Relaxed structures from a DFT study of interstitial Ru in InAl7N8 (Cm)

They can include metastable forms and reference structures, such as a clean host or a free molecule. Learned potentials proposed many of the starting structures, and made any amorphous part.

A periodic cell (Al28In4N32Ru, charge +2), relaxed in r2SCAN:
65
Lattice="-5.0701 6.3149 5.4776 5.0701 6.3149 -5.4776 -5.1002 6.3149 -5.4806" pbc="T T T"
Al -0.129 11.215 -8.106
N -0.683 9.461 -7.515
Al -2.621 9.46 -7.315
Al -2.549 12.669 -7.287
Al -2.616 15.774 -7.294
N -0.633 12.714 -7.243
N 1.928 6.326 -5.473
N -3.141 9.459 -5.47
In 0.018 9.459 -5.499
N 2.115 9.459 -5.479
In -5.067 12.616 -5.508
N -2.971 12.628 -5.47
Al -0.004 6.305 -5.428
Al -5.103 9.459 -5.447
Al -0.005 12.615 -5.428
N -2.873 15.774 -5.419
Al -2.54 7.875 -4.559
Al -2.541 11.044 -4.559
Al -2.412 14.155 -4.56
N -0.665 7.773 -4.504
Al 2.55 7.897 -4.528
N -5.746 7.983 -4.487
N -5.747 10.935 -4.487
N -0.666 11.146 -4.504
N -5.808 14.257 -4.437
N -5.806 17.29 -4.439
Ru -4.374 15.773 -3.814
Al -5.113 7.919 -2.751
N -3.212 7.872 -2.758
Al -0.024 7.865 -2.759
Al -5.114 10.999 -2.751
N -3.213 11.045 -2.758
Al -0.024 11.054 -2.759
N -3.188 4.702 -2.747
Al 0.006 4.743 -2.691
N 1.917 4.759 -2.679
N 1.885 7.88 -2.724
N -3.188 14.214 -2.748
Al -5.202 14.019 -2.628
N -0.722 6.311 -1.971
N -5.776 9.459 -1.976
Al -2.6 9.459 -1.976
N -0.722 12.607 -1.971
N -0.681 9.46 -1.931
Al -2.455 3.142 -1.792
N -0.56 3.145 -1.814
Al -2.596 6.315 -1.842
N -5.704 12.52 -1.765
Al -7.62 12.565 -1.81
Al -2.596 12.602 -1.842
Al -0.821 9.458 -0.109
N -3.142 6.277 0.005
In -5.071 9.46 -0.027
N -2.828 9.458 -0.023
In -10.137 12.616 -0.031
N -8.04 12.606 0.008
Al -7.482 11.078 0.917
Al -2.52 4.706 0.95
N -5.618 7.762 1.032
Al -2.621 7.807 0.995
Al -2.62 11.11 0.994
N -5.618 11.157 1.032
N -3.185 4.724 2.754
N -3.154 7.846 2.8
Al -5.065 7.861 2.787

A periodic cell (Al28In4N32Ru, charge +4, atomic moments summing to 1.7 μB), relaxed in r2SCAN:
65
Lattice="-5.0701 6.3149 5.4776 5.0701 6.3149 -5.4776 -5.1002 6.3149 -5.4806" pbc="T T T"
Al -0.161 11.23 -8.083
N -0.64 9.459 -7.548
Al -2.614 9.46 -7.311
Al -2.55 12.675 -7.284
Al -2.623 15.774 -7.335
N -0.636 12.725 -7.228
N 1.94 6.321 -5.467
N -3.137 9.459 -5.475
In 0.017 9.459 -5.487
N 2.109 9.459 -5.467
N -2.983 12.622 -5.472
Al 0.006 6.305 -5.424
Al -5.097 9.459 -5.437
N -2.986 15.773 -5.346
Al -2.541 7.886 -4.561
Al -2.541 11.033 -4.561
N -0.668 7.767 -4.51
Al 2.545 7.9 -4.516
N -5.754 7.983 -4.475
N -5.753 10.935 -4.475
N -0.668 11.151 -4.51
Al -2.373 14.063 -4.523
N -5.744 14.311 -4.438
N -5.745 17.237 -4.439
Ru -4.29 15.774 -3.897
N -3.226 4.664 -2.763
N -3.223 7.869 -2.763
Al -0.035 7.861 -2.764
N -3.223 11.049 -2.763
Al -0.034 11.057 -2.764
N -3.225 14.254 -2.764
Al 0.025 4.736 -2.681
N 1.945 4.76 -2.682
Al -5.122 7.923 -2.742
N 1.873 7.881 -2.707
Al -5.123 10.994 -2.742
Al -5.233 14.004 -2.604
N -0.733 6.3 -1.973
Al -2.611 9.459 -2.004
N -0.732 12.618 -1.974
N -5.803 9.459 -1.945
N -0.691 9.459 -1.946
Al -2.428 3.144 -1.754
N -0.548 3.145 -1.806
Al -2.603 6.34 -1.827
N -5.706 12.507 -1.751
Al -7.62 12.559 -1.805
Al -2.603 12.579 -1.828
Al -0.893 9.459 -0.15
N -3.13 6.282 0.011
In 0.026 6.28 -0.031
In -5.035 9.459 -0.026
N -2.826 9.459 -0.024
N -8.053 12.612 0.006
Al -5.064 6.298 0.054
Al -2.525 4.703 0.962
N -5.61 7.775 1.037
Al -2.622 7.81 0.997
N -5.612 11.143 1.037
Al -2.622 11.108 0.997
Al -7.445 11.169 0.954
N -3.196 4.723 2.771
N -3.124 7.845 2.796
Al -5.045 7.869 2.798
In -5.045 6.324 5.447

A periodic cell (Al28In4N32Ru), relaxed in r2SCAN:
65
Lattice="-5.0701 6.3149 5.4776 5.0701 6.3149 -5.4776 -5.1002 6.3149 -5.4806" pbc="T T T"
Al -0.035 11.022 -8.157
N -0.715 9.436 -7.431
Al -2.597 9.406 -7.281
Al -2.547 12.638 -7.303
N -0.63 12.608 -7.293
Al -2.665 15.808 -7.288
N -3.204 9.412 -5.494
In 0.009 9.4 -5.481
N 2.104 9.444 -5.467
In -5.071 12.615 -5.468
N -2.964 12.64 -5.476
Al -0.031 12.631 -5.465
N -3.221 15.826 -5.465
Al -0.197 6.319 -5.184
N 1.664 6.342 -4.785
Al -2.524 10.985 -4.682
Al -2.542 14.273 -4.63
Al -2.648 7.887 -4.506
N -5.773 7.976 -4.472
N -5.792 10.921 -4.511
N -0.649 11.138 -4.522
N -5.745 14.31 -4.471
N -0.804 7.846 -4.377
Al 2.508 7.915 -4.414
N -5.746 17.26 -4.419
N -3.183 10.915 -2.988
Al -5.161 10.937 -2.778
Al 0.029 11.031 -2.782
N -3.149 14.28 -2.834
N -3.219 4.709 -2.66
Al -0.031 4.729 -2.672
Al -5.143 7.867 -2.721
N -3.239 7.877 -2.688
Al -0.028 7.87 -2.686
Al -5.066 14.212 -2.733
N 1.883 4.68 -2.56
N 1.86 7.921 -2.611
Al -2.37 12.657 -2.373
N -0.575 12.641 -2.08
N -5.886 9.403 -1.993
N -0.728 6.307 -1.931
Al -2.481 9.431 -1.902
Al -2.494 3.142 -1.826
N -0.588 3.117 -1.81
Al -2.614 6.302 -1.814
N -0.582 9.489 -1.821
Al -7.57 12.614 -1.818
N -5.585 12.629 -1.78
Ru -3.629 11.451 -0.977
In -0.079 12.607 -0.053
Al -0.044 3.125 0.024
N -3.158 6.334 0.026
In -5.121 9.516 -0.04
N -2.909 9.541 0.014
Al -0.063 9.484 0.041
N -8.095 12.618 0.001
Al -2.551 4.735 0.927
Al -2.509 7.91 0.933
N -5.729 7.8 0.972
Al -7.717 11.043 0.996
N -5.88 11.089 1.127
Al -2.515 11.068 1.175
N -3.145 4.758 2.744
Al -5.014 7.92 2.697
N -3.119 7.861 2.736

A periodic cell (Al28In4N32Ru, atomic moments summing to 1.7 μB), relaxed in r2SCAN:
65
Lattice="-5.0701 6.3149 5.4776 5.0701 6.3149 -5.4776 -5.1002 6.3149 -5.4806" pbc="T T T"
Al -0.024 11.028 -8.153
N -0.728 9.455 -7.429
Al -2.611 9.417 -7.278
Al -2.535 12.637 -7.303
N -0.619 12.622 -7.293
Al -2.649 15.815 -7.29
N -3.056 6.304 -5.469
N -3.203 9.419 -5.482
In 0.006 9.406 -5.482
N 2.104 9.439 -5.467
In -5.072 12.608 -5.474
N -2.967 12.634 -5.477
Al -0.035 12.625 -5.457
N -3.21 15.824 -5.472
Al -0.197 6.319 -5.309
N 1.748 6.35 -4.881
Al -2.527 10.989 -4.661
Al -2.559 14.271 -4.631
Al -2.636 7.877 -4.511
N -5.764 7.989 -4.461
N -5.79 10.925 -4.498
N -0.658 11.135 -4.515
N -5.746 14.298 -4.474
N -0.779 7.819 -4.405
Al 2.527 7.927 -4.411
N -5.722 17.236 -4.416
N -3.185 10.933 -2.951
Al -5.178 11.023 -2.753
Al 0.015 11.032 -2.776
N -3.177 14.307 -2.839
N -3.21 4.714 -2.665
Al -0.039 4.74 -2.688
Al -5.124 7.894 -2.714
N -3.221 7.875 -2.691
Al -0.02 7.862 -2.704
Al -5.106 14.217 -2.73
N 1.88 4.696 -2.581
N 1.875 7.916 -2.622
Al -2.376 12.722 -2.356
N -0.578 12.653 -2.078
N -5.849 9.447 -1.976
N -0.725 6.311 -1.936
Al -2.448 9.392 -1.867
N -0.594 3.133 -1.811
Al -2.501 3.154 -1.827
Al -2.612 6.299 -1.809
N -0.567 9.473 -1.821
Al -7.636 12.627 -1.821
N -5.727 12.667 -1.816
Ru -3.5 11.399 -0.936
Al -0.042 3.135 0.032
N -3.163 6.301 0.03
In -5.124 9.497 -0.004
Al -0.046 9.465 0.04
In -0.107 12.605 -0.045
N -2.94 9.413 0.054
Al -2.553 4.722 0.934
N -5.754 7.785 0.984
Al -2.514 7.85 0.961
Al -7.712 11.052 0.988
N -5.866 11.12 1.099
Al -2.474 11.009 1.171
N -3.165 4.748 2.741
Al -5.027 7.931 2.701
N -3.152 7.873 2.748

A periodic cell (Al28In4N32Ru, charge -2), relaxed in r2SCAN:
65
Lattice="-5.0701 6.3149 5.4776 5.0701 6.3149 -5.4776 -5.1002 6.3149 -5.4806" pbc="T T T"
Al 0.038 10.998 -8.084
N -0.748 9.431 -7.389
Al -2.667 15.775 -7.361
Al -2.517 12.622 -7.335
N -0.599 12.612 -7.301
Al -2.63 9.367 -7.161
N 1.64 7.038 -5.921
N -3.157 6.293 -5.462
N 2.127 9.601 -5.47
In -5.025 12.561 -5.457
N -2.928 12.658 -5.524
N -3.21 15.786 -5.541
N -3.213 9.416 -5.389
In 0.043 9.356 -5.448
Al -0.03 12.634 -5.449
Al 2.498 7.956 -4.603
Al -2.53 11.047 -4.603
Al -2.517 14.273 -4.649
Al -2.648 7.835 -4.49
N -5.792 7.958 -4.48
N -0.661 11.129 -4.53
N -0.79 7.741 -4.438
N -5.765 10.912 -4.449
N -5.717 14.221 -4.444
N -5.58 17.115 -4.332
N -3.22 11.14 -2.909
N -3.178 14.38 -2.921
N 1.864 7.843 -2.776
Al -0.052 11.057 -2.774
Al -0.044 4.744 -2.726
Al -0.049 7.84 -2.744
Al -5.141 7.896 -2.729
N -3.23 7.909 -2.672
Al -5.11 11.038 -2.676
Al -5.087 14.192 -2.699
N -3.177 4.744 -2.646
N 1.885 4.651 -2.461
N -0.692 12.667 -2.073
Al -2.578 12.829 -2.078
N -5.871 9.434 -1.997
N -0.709 6.308 -1.914
N -0.572 9.455 -1.856
N -5.824 12.63 -1.872
N -0.592 3.141 -1.804
Al -2.504 3.17 -1.822
Al -2.596 6.328 -1.785
Al -2.494 9.485 -1.835
Al -7.69 12.598 -1.794
Ru -3.243 11.288 -0.482
Al -0.055 9.381 0.026
In -5.054 9.582 -0.027
In -0.243 12.511 -0.029
Al -5.179 12.612 -0.016
Al -0.056 3.126 0.056
N -3.162 6.298 0.051
N -2.771 9.282 0.102
N -5.705 7.832 0.949
Al -2.527 4.768 0.975
Al -2.49 7.779 1.012
Al -7.756 11.042 0.964
N -5.922 11.165 1.089
Al -2.326 10.669 1.399
N -3.224 4.744 2.744
Al -5.073 7.919 2.708
N -3.187 7.86 2.795

A periodic cell (Al28In4N32Ru, charge -4), relaxed in r2SCAN:
65
Lattice="-5.0701 6.3149 5.4776 5.0701 6.3149 -5.4776 -5.1002 6.3149 -5.4806" pbc="T T T"
N -1.524 11.924 -9.149
Al -0.24 11.204 -7.996
Al -2.464 12.537 -7.477
Al -2.591 15.696 -7.465
N -0.912 9.46 -7.435
Al -2.765 9.464 -7.29
Al 2.565 9.369 -7.116
N -0.566 12.862 -7.032
N -3.022 15.613 -5.683
In 0.111 9.507 -5.562
N -2.975 12.579 -5.514
Al -5.106 9.412 -5.434
N -3.184 9.495 -5.429
N 2.207 9.246 -5.264
In -5.046 18.402 -5.249
N -0.683 7.803 -4.56
Al -2.569 7.914 -4.576
Al -2.521 11.039 -4.557
Al -2.524 14.159 -4.559
N -5.76 14.328 -4.593
Al 2.736 7.571 -4.463
N -5.565 7.902 -4.534
N -5.745 10.938 -4.542
N -0.642 11.133 -4.449
Ru -3.559 16.431 -3.652
Al -0.287 4.657 -2.769
Al -0.044 7.793 -2.831
N 1.855 7.788 -2.755
Al -5.066 7.872 -2.764
N -3.175 10.996 -2.753
Al -5.082 11.052 -2.815
Al -5.143 14.311 -2.828
N -3.169 7.887 -2.714
Al -0.019 11.035 -2.682
N -3.24 14.133 -2.712
N 1.544 4.645 -2.598
N -5.77 9.488 -2.082
N -0.862 6.273 -2.028
Al -7.603 12.674 -1.999
N -5.691 12.651 -1.988
N -0.597 9.369 -1.939
N -0.726 12.581 -1.917
Al -2.489 9.446 -1.842
Al -2.589 12.581 -1.847
N -0.634 3.071 -1.749
N -3.565 4.632 -1.729
Al -2.734 6.27 -1.735
N -7.959 12.821 -0.24
In 0.025 6.293 -0.123
In -5.125 9.365 -0.1
Al 0.108 9.451 -0.123
N -3.257 12.625 -0.109
Al -5.104 12.732 -0.146
N -2.979 9.515 -0.006
Al -5.042 6.334 0.161
N -3.117 6.382 0.177
Al -7.371 11.299 0.528
N -5.557 11.202 0.814
Al -2.524 4.671 0.911
Al -2.523 7.964 0.951
Al -2.905 11.126 1.046
N -5.736 7.79 1.104
N -3.166 4.721 2.72
N -3.228 7.906 2.704
Al -5.124 7.83 2.842

A periodic cell (Al28In4N32Ru, charge -3, atomic moments summing to 0.6 μB), relaxed in r2SCAN:
65
Lattice="-5.0701 6.3149 5.4776 5.0701 6.3149 -5.4776 -5.1002 6.3149 -5.4806" pbc="T T T"
Al 0.07 10.981 -8.035
N -0.742 9.413 -7.364
Al -2.514 12.621 -7.351
Al -2.691 15.765 -7.38
N -0.594 12.609 -7.305
Al -2.625 9.364 -7.162
N 1.513 7.102 -5.971
N -3.227 15.762 -5.565
N 2.149 9.593 -5.46
In -5 12.545 -5.454
N -2.905 12.659 -5.531
In 0.066 9.314 -5.433
N -3.214 9.421 -5.394
Al -2.497 14.284 -4.665
Al 2.495 7.895 -4.624
Al -2.513 11.043 -4.618
N -0.646 11.123 -4.558
Al -2.693 7.825 -4.49
N -5.783 7.969 -4.491
N -0.836 7.734 -4.427
N -5.752 10.91 -4.444
N -5.686 14.175 -4.411
N -5.446 17.051 -4.278
N -3.211 11.14 -2.923
N -3.145 14.383 -2.93
N 1.843 7.83 -2.792
Al -0.052 11.064 -2.793
Al -0.045 4.748 -2.749
Al -0.068 7.843 -2.749
Al -5.148 7.896 -2.74
N -3.237 7.926 -2.652
Al -5.108 11.024 -2.651
Al -5.06 14.168 -2.66
N -3.16 4.75 -2.599
N 1.899 4.647 -2.47
N -0.679 12.686 -2.136
Al -2.571 12.815 -2.076
N -5.913 9.417 -2.029
N -0.698 6.311 -1.906
N -0.575 9.465 -1.875
N -5.867 12.61 -1.875
N -0.577 3.149 -1.809
Al -2.485 3.171 -1.815
Al -2.584 6.343 -1.775
Al -2.505 9.533 -1.809
Al -7.732 12.594 -1.787
Ru -3.23 11.352 -0.393
In -5.05 9.641 -0.066
Al -5.088 6.333 0.023
Al -0.085 9.344 0.032
In -0.405 12.457 -0.034
N -8.297 12.608 0.012
Al -5.254 12.597 -0.018
Al -0.055 3.124 0.054
N -3.148 6.316 0.059
N -2.605 9.333 0.13
N -5.676 7.87 0.912
Al -2.514 4.768 0.977
Al -2.459 7.795 1.024
Al -7.846 11.036 0.967
N -5.999 11.164 1.102
Al -2.212 10.711 1.421
N -3.234 4.742 2.732
Al -5.064 7.937 2.684
N -3.184 7.869 2.79

A periodic cell (Al28In4N32Ru, charge -1, atomic moments summing to 0.9 μB), relaxed in r2SCAN:
65
Lattice="-5.0701 6.3149 5.4776 5.0701 6.3149 -5.4776 -5.1002 6.3149 -5.4806" pbc="T T T"
Al 0.036 11.001 -8.097
N -0.75 9.44 -7.398
Al -2.658 15.773 -7.352
Al -2.517 12.612 -7.328
N -0.604 12.605 -7.298
Al -2.633 9.39 -7.184
N 1.61 7.019 -5.818
Al -0.199 6.364 -5.485
In 0.043 9.383 -5.454
N 2.133 9.604 -5.472
In -5.045 12.577 -5.465
N -2.945 12.626 -5.5
Al -5.096 15.7 -5.462
N -3.176 15.777 -5.521
N -3.22 9.435 -5.406
Al -0.035 12.624 -5.446
Al 2.509 7.99 -4.57
Al -2.536 11.029 -4.563
Al -2.522 14.244 -4.624
Al -2.66 7.854 -4.498
N -5.785 7.964 -4.478
N -0.668 11.131 -4.511
N -5.735 14.252 -4.462
N -0.81 7.79 -4.424
N -5.754 10.922 -4.444
N -5.568 17.123 -4.361
N -3.189 14.347 -2.882
N 1.869 7.845 -2.756
N -3.189 11.047 -2.81
Al -0.043 11.056 -2.763
N -3.173 4.733 -2.664
Al -0.041 4.747 -2.729
Al -0.042 7.846 -2.74
Al -5.139 7.886 -2.726
N -3.233 7.889 -2.681
Al -5.119 11.023 -2.676
Al -5.106 14.202 -2.714
N 1.897 4.664 -2.562
N -0.676 12.669 -2.055
N -5.866 9.428 -1.997
Al -2.542 12.83 -2.037
N -0.708 6.307 -1.925
N -5.813 12.634 -1.878
N -0.587 3.147 -1.811
Al -2.5 3.176 -1.822
Al -2.597 6.312 -1.797
Al -2.47 9.42 -1.838
N -0.564 9.454 -1.834
Al -7.686 12.605 -1.814
Ru -3.336 11.349 -0.5
N -3.164 6.293 0.04
N -2.857 9.278 0.041
In -5.102 9.552 -0.027
In -0.195 12.533 -0.025
N -8.192 12.613 0.007
Al -0.058 3.135 0.051
Al -2.523 4.773 0.976
N -5.717 7.813 0.964
Al -2.509 7.781 0.983
Al -7.73 11.047 0.962
N -5.887 11.183 1.074
Al -2.282 10.611 1.319
N -3.216 4.741 2.749
Al -5.066 7.92 2.71
N -3.179 7.873 2.774

A periodic cell (Al28In4N32Ru, charge +1, atomic moments summing to 0.9 μB), relaxed in r2SCAN:
65
Lattice="-5.0701 6.3149 5.4776 5.0701 6.3149 -5.4776 -5.1002 6.3149 -5.4806" pbc="T T T"
Al -0.141 11.106 -8.097
N -0.78 9.46 -7.38
Al -2.658 9.46 -7.265
Al -2.539 12.657 -7.292
N -0.622 12.673 -7.262
N 1.919 6.332 -5.478
In 0.01 9.459 -5.453
N 2.113 9.459 -5.48
In -5.068 12.649 -5.484
N -2.967 12.627 -5.474
N -2.611 15.774 -5.518
In -5.068 18.899 -5.483
Al -0.005 6.32 -5.439
Al -5.127 9.459 -5.434
N -3.188 9.46 -5.43
Al -0.005 12.598 -5.438
Al -2.546 7.873 -4.551
Al -2.546 11.046 -4.552
Al -2.388 14.16 -4.579
N -0.673 7.766 -4.481
Al 2.549 7.889 -4.538
N -5.754 7.969 -4.495
N -5.754 10.949 -4.496
N -0.673 11.151 -4.481
N -5.859 14.257 -4.42
N -5.856 17.29 -4.421
Ru -4.287 15.773 -3.969
Al -5.095 7.884 -2.767
N -3.204 7.86 -2.758
Al -5.096 11.034 -2.768
N -3.205 11.059 -2.758
N -3.174 4.706 -2.742
Al 0 4.751 -2.679
N 1.898 4.754 -2.664
Al -0.025 7.866 -2.743
N 1.893 7.877 -2.734
Al -0.025 11.052 -2.743
N -3.174 14.212 -2.744
Al -5.213 14.127 -2.619
N -0.716 6.318 -1.95
N -5.705 9.459 -2.047
Al -2.627 9.459 -1.969
Al -7.612 9.459 -1.877
N -0.702 9.459 -1.926
N -0.716 12.6 -1.95
Al -2.47 3.144 -1.808
N -0.568 3.144 -1.812
Al -2.595 6.306 -1.845
Al -7.61 12.576 -1.814
N -5.692 12.561 -1.784
Al -2.595 12.613 -1.846
Al -0.856 9.459 -0.096
N -3.152 6.272 -0.001
In -5.152 9.459 -0.044
N -2.866 9.459 -0.026
N -8.037 12.607 0.005
Al -2.522 4.715 0.94
Al -7.459 11.073 0.9
N -5.592 7.737 1.041
Al -2.658 7.813 1
Al -2.656 11.105 0.998
N -5.592 11.182 1.041
N -3.178 4.727 2.744
N -3.173 7.849 2.815
Al -5.071 7.852 2.799

A periodic cell (Al28In4N32Ru, charge +3, atomic moments summing to 0.9 μB), relaxed in r2SCAN:
65
Lattice="-5.0701 6.3149 5.4776 5.0701 6.3149 -5.4776 -5.1002 6.3149 -5.4806" pbc="T T T"
Al -0.146 11.223 -8.102
N -0.657 9.459 -7.531
Al -2.619 9.46 -7.313
Al -2.55 12.668 -7.287
Al -2.621 15.773 -7.301
N -0.635 12.717 -7.239
N 1.935 6.324 -5.471
N -3.138 9.459 -5.473
In 0.017 9.46 -5.49
N 2.112 9.459 -5.472
N -2.979 12.62 -5.474
Al 0 6.303 -5.428
Al -5.098 9.459 -5.441
N -2.949 15.774 -5.372
Al -2.541 7.88 -4.561
Al -2.541 11.039 -4.561
Al -2.404 14.112 -4.557
N -0.666 7.769 -4.509
Al 2.547 7.9 -4.519
N -5.751 7.984 -4.481
N -5.752 10.934 -4.481
N -0.666 11.15 -4.509
N -5.77 14.289 -4.449
N -5.77 17.259 -4.449
Ru -4.329 15.774 -3.822
N -3.201 4.683 -2.754
N -3.219 7.871 -2.761
Al -0.028 7.862 -2.763
N -3.219 11.047 -2.761
Al -0.028 11.057 -2.763
N -3.2 14.236 -2.753
Al 0.013 4.74 -2.694
N 1.931 4.757 -2.686
Al -5.12 7.922 -2.746
N 1.88 7.881 -2.711
Al -5.12 10.996 -2.747
Al -5.216 14.01 -2.624
N -0.728 6.306 -1.977
N -5.792 9.459 -1.956
Al -2.604 9.459 -1.993
N -0.728 12.613 -1.977
N -0.685 9.459 -1.944
Al -2.431 3.144 -1.767
N -0.548 3.145 -1.811
Al -2.6 6.326 -1.839
N -5.705 12.516 -1.762
Al -7.621 12.565 -1.809
Al -2.6 12.593 -1.839
Al -0.854 9.458 -0.137
Al -5.07 6.301 0.049
N -3.135 6.28 0.007
In 0.027 6.288 -0.033
In -5.042 9.459 -0.025
N -2.82 9.459 -0.026
N -8.049 12.613 0.004
Al -7.474 11.12 0.921
Al -2.524 4.703 0.96
N -5.624 7.771 1.028
Al -2.614 7.807 0.993
N -5.624 11.148 1.027
Al -2.614 11.111 0.992
N -3.19 4.722 2.767
N -3.139 7.847 2.793
Al -5.057 7.864 2.784
In -5.043 6.315 5.445

A periodic cell (Al28In4N32Ru, charge -1, atomic moments summing to 0.9 μB), relaxed in r2SCAN:
65
Lattice="-5.0701 6.3149 5.4776 5.0701 6.3149 -5.4776 -5.1002 6.3149 -5.4806" pbc="T T T"
N -1.023 11.138 -9.617
Al -0.034 11.07 -8.097
N -0.708 9.471 -7.373
Al -2.491 12.638 -7.29
N -0.583 12.682 -7.253
Al -2.616 9.474 -7.241
N 1.878 6.351 -5.499
N 2.142 9.47 -5.476
Al -0.027 12.635 -5.463
N -2.946 12.683 -5.45
In -5.056 12.898 -5.482
In -5.063 18.673 -5.5
N -2.931 6.294 -5.445
Al -0.03 6.326 -5.447
Al -5.091 9.473 -5.449
N -3.147 9.48 -5.415
In 0.033 9.48 -5.406
N -5.677 7.927 -4.565
Al 2.622 7.862 -4.599
N -5.678 11.014 -4.56
N -0.666 7.763 -4.506
Al -2.54 7.889 -4.526
Al -2.553 11.075 -4.532
N -0.682 11.206 -4.53
Al -2.42 14.213 -4.498
N -6.094 14.094 -4.142
N 1.99 7.823 -2.814
Al -5.064 7.862 -2.81
Al 0.02 7.875 -2.775
Al -5.073 11.08 -2.803
Al -0.008 11.131 -2.804
N -3.181 4.731 -2.719
N -3.19 7.882 -2.734
N -3.197 11.074 -2.737
N -3.193 14.232 -2.73
Al -0.04 4.767 -2.612
N 1.823 4.754 -2.565
Al -5.111 14.187 -2.613
N -0.749 9.495 -2.225
N -5.642 9.468 -2.098
Al -7.496 9.436 -1.988
N -0.748 12.644 -1.963
N -0.724 6.357 -1.94
Al -2.558 9.478 -1.902
Al -2.52 3.164 -1.831
N -0.626 3.173 -1.795
Al -2.596 6.337 -1.831
Al -7.564 12.616 -1.804
N -5.654 12.578 -1.766
Al -2.61 12.626 -1.838
Ru 0.691 9.672 -0.781
In -5.162 9.487 -0.06
N -3.191 6.272 -0.017
N -7.589 9.475 0.014
N -2.874 9.467 0.063
Al -0.934 9.449 0.618
Al -2.449 4.757 0.886
Al -7.498 11.067 0.983
N -5.565 7.773 1.063
Al -2.814 7.754 1.075
N -5.574 11.191 1.077
Al -2.802 11.183 1.073
N -3.085 4.785 2.675
Al -5.111 7.899 2.857
N -3.247 7.878 2.913

A periodic cell (Al28In4N32Ru, charge -2), relaxed in r2SCAN:
65
Lattice="-5.0701 6.3149 5.4776 5.0701 6.3149 -5.4776 -5.1002 6.3149 -5.4806" pbc="T T T"
Al -0.187 11.002 -8.147
N -0.872 9.403 -7.399
Al -2.681 15.7 -7.379
Al -2.718 9.457 -7.278
Al -2.588 12.618 -7.281
N -0.699 12.657 -7.274
N -3.392 15.301 -5.755
N -2.89 6.656 -5.677
Al 0.096 6.467 -5.551
In 0.092 9.528 -5.556
N -3.017 12.531 -5.452
Al -5.139 9.437 -5.412
N 2.18 9.379 -5.355
N -3.22 9.53 -5.423
Al -0.045 12.598 -5.447
N -0.657 7.843 -4.497
Al 2.608 7.806 -4.516
N -5.693 7.91 -4.479
Al -2.531 8.042 -4.535
N -5.774 10.929 -4.47
Al -2.556 11.029 -4.506
N -0.676 11.134 -4.462
Al -2.571 14.129 -4.547
N -5.874 14.274 -4.469
N -5.974 17.205 -4.459
Ru -3.38 16.367 -3.893
N 1.858 7.791 -2.791
Al -5.151 14.243 -2.759
Al -0.063 4.747 -2.719
N 1.834 4.742 -2.679
Al -5.129 7.875 -2.721
N -3.214 7.881 -2.719
Al -0.05 7.865 -2.743
Al -5.119 11.025 -2.734
N -3.206 11.008 -2.708
Al -0.04 11.043 -2.713
N -3.246 14.136 -2.677
N -3.503 4.668 -1.971
N -0.794 6.3 -1.971
N -5.847 9.457 -1.989
Al -7.588 12.691 -1.956
N -5.673 12.624 -1.871
N -0.684 12.591 -1.898
N -0.557 3.135 -1.782
Al -2.573 9.449 -1.812
N -0.675 9.454 -1.849
Al -2.567 12.591 -1.826
Al -2.472 3.127 -1.744
Al -2.691 6.28 -1.738
In -0.015 6.321 -0.01
Al -0.12 9.411 0.018
In -5.261 9.46 0.022
N -3.111 9.456 -0.018
N -3.107 12.648 -0.024
N -3.189 6.347 0.123
In -10.008 12.442 0.093
Al -7.24 11.623 0.761
Al -2.705 11.04 0.943
N -5.447 11.328 0.929
Al -2.546 4.718 0.956
N -5.767 7.72 1.03
Al -2.627 7.929 0.954
N -3.246 7.911 2.723
N -3.191 4.739 2.769
Al -5.125 7.843 2.777

A periodic cell (Al28In4N32Ru, charge -2), relaxed in r2SCAN:
65
Lattice="-5.0701 6.3149 5.4776 5.0701 6.3149 -5.4776 -5.1002 6.3149 -5.4806" pbc="T T T"
N -1.052 11.125 -9.595
Al -0.038 11.059 -8.099
N -0.706 9.473 -7.342
Al -2.49 12.631 -7.29
Al -2.615 9.475 -7.231
N -0.581 12.677 -7.25
Ru -4.358 16.021 -6.258
N -2.913 6.312 -5.451
N 1.871 6.347 -5.5
N 2.15 9.47 -5.471
Al -0.021 12.63 -5.456
In -5.042 12.98 -5.494
In -5.051 18.593 -5.525
Al -0.038 6.327 -5.44
Al -5.092 9.473 -5.448
N -3.145 9.48 -5.405
In 0.036 9.487 -5.372
N -2.932 12.672 -5.448
Al 2.63 7.85 -4.604
N -5.669 7.904 -4.583
N -5.667 11.036 -4.579
N -0.654 7.762 -4.492
Al -2.527 7.888 -4.52
Al -2.541 11.074 -4.521
N -0.669 11.217 -4.505
Al -2.409 14.21 -4.507
N -6.126 14.108 -4.122
N 2.001 7.814 -2.818
Al -5.065 7.85 -2.825
Al -5.078 11.089 -2.817
N -3.185 4.728 -2.717
N -3.198 7.874 -2.738
Al 0.013 7.896 -2.737
N -3.209 11.079 -2.737
Al -0.025 11.108 -2.737
N -3.2 14.236 -2.734
N 1.81 4.748 -2.555
Al -0.052 4.77 -2.613
Al -5.12 14.199 -2.612
N -0.785 9.488 -2.273
N -5.632 9.465 -2.127
Al -7.487 9.426 -1.992
N -0.775 12.666 -1.969
N -0.731 6.353 -1.937
Al -2.56 9.477 -1.912
Al -2.524 3.165 -1.832
N -0.633 3.174 -1.794
Al -2.596 6.334 -1.834
Al -7.561 12.62 -1.806
N -5.648 12.583 -1.766
Al -2.621 12.629 -1.839
In -5.18 9.495 -0.071
N -3.19 6.274 -0.02
N -7.512 9.45 -0.004
N -2.885 9.468 0.054
Al -0.92 9.449 0.579
Al -2.438 4.767 0.886
Al -7.543 11.041 0.946
N -5.539 7.773 1.063
Al -2.838 7.767 1.078
N -5.58 11.195 1.079
Al -2.821 11.172 1.075
N -3.067 4.787 2.677
Al -5.116 7.901 2.862
N -3.255 7.884 2.925
